Relaxed crystal structures

CuTe2Cl (P21/c), relaxed in r2SCAN+rVV10:
{"group": "P2_1/n", "cell": {"a": 8.166, "b": 4.976, "c": 11.035, "beta": 103.55}, "sites": [["Te", "4e", 0.441, 0.2941, 0.3591], ["Te", "4e", 0.1301, 0.4906, 0.3648], ["Cu", "4e", 0.5763, 0.6451, 0.2484], ["Cl", "4e", 0.7883, 0.8962, 0.377]]}

CuSe2Cl (P21/c), relaxed in r2SCAN+rVV10:
{"group": "P2_1/n", "cell": {"a": 7.678, "b": 4.799, "c": 10.43, "beta": 104.34}, "sites": [["Se", "4e", 0.4229, 0.3283, 0.346], ["Se", "4e", 0.1454, 0.5004, 0.3506], ["Cu", "4e", 0.5705, 0.6661, 0.2478], ["Cl", "4e", 0.7929, 0.9172, 0.3871]]}

AuI2Cl (Cm), relaxed in r2SCAN+rVV10:
{"group": "Cm", "cell": {"a": 4.54, "b": 6.998, "c": 8.192, "beta": 92.54}, "sites": [["Cl", "2a", 0, 0, 0], ["Au", "2a", 0.6632, 0, 0.2025], ["I", "2a", 0.2856, 0, 0.4246], ["I", "2a", 0.6415, 0, 0.7145]]}

AgI2Cl (Cm), relaxed in r2SCAN+rVV10:
{"group": "Cm", "cell": {"a": 4.405, "b": 6.934, "c": 8.402, "beta": 97.81}, "sites": [["Cl", "2a", 0, 0, 0], ["Ag", "2a", 0.589, 0, 0.1666], ["I", "2a", 0.2394, 0, 0.4081], ["I", "2a", 0.6226, 0, 0.7005]]}

AuAt2Cl (Cm), relaxed in r2SCAN+rVV10:
{"group": "Cm", "cell": {"a": 4.619, "b": 7.197, "c": 8.366, "beta": 92.16}, "sites": [["Cl", "2a", 0, 0, 0], ["Au", "2a", 0.6604, 0, 0.1965], ["At", "2a", 0.2625, 0, 0.4157], ["At", "2a", 0.634, 0, 0.7141]]}

At2ICl (Pm), relaxed in r2SCAN+rVV10:
{"group": "Pm", "cell": {"a": 5.213, "b": 7.085, "c": 8.87, "beta": 89.69}, "sites": [["At", "1a", 0.174, 0, 0.13], ["At", "1a", 0.7809, 0, 0.8766], ["I", "1a", 0.5549, 0, 0.3819], ["I", "1a", 0.1681, 0, 0.63], ["At", "1b", 0.6672, 0.5, 0.1301], ["Cl", "1b", -0.0497, 0.5, 0.3788], ["At", "1b", 0.6664, 0.5, 0.629], ["Cl", "1b", 0.3831, 0.5, 0.8804]]}

At2ICl (Pm), relaxed in r2SCAN+rVV10:
{"group": "Pm", "cell": {"a": 8.812, "b": 7.381, "c": 10.034, "beta": 89.49}, "sites": [["At", "1a", 0.085, 0, 0.13], ["At", "1a", 0.3757, 0, 0.8714], ["At", "1a", 0.588, 0, 0.1224], ["At", "1a", 0.8789, 0, 0.8819], ["I", "1a", 0.4014, 0, 0.3643], ["I", "1a", 0.1969, 0, 0.625], ["I", "1a", 0.8971, 0, 0.3764], ["I", "1a", 0.6996, 0, 0.6284], ["At", "1b", 0.1437, 0.5, 0.3769], ["At", "1b", 0.6429, 0.5, 0.3757], ["At", "1b", 0.1331, 0.5, 0.8732], ["At", "1b", 0.6333, 0.5, 0.8735], ["Cl", "1b", 0.3919, 0.5, 0.5245], ["Cl", "1b", 0.8945, 0.5, 0.2273], ["Cl", "1b", 0.3819, 0.5, 0.0229], ["Cl", "1b", 0.8852, 0.5, 0.725]]}

CuI2Cl (Cm), relaxed in r2SCAN+rVV10:
{"group": "Cm", "cell": {"a": 3.969, "b": 7.322, "c": 8.443, "beta": 95.79}, "sites": [["Cl", "2a", 0, 0, 0], ["Cu", "2a", 0.5911, 0, 0.1532], ["I", "2a", 0.2349, 0, 0.3787], ["I", "2a", 0.6169, 0, 0.6752]]}
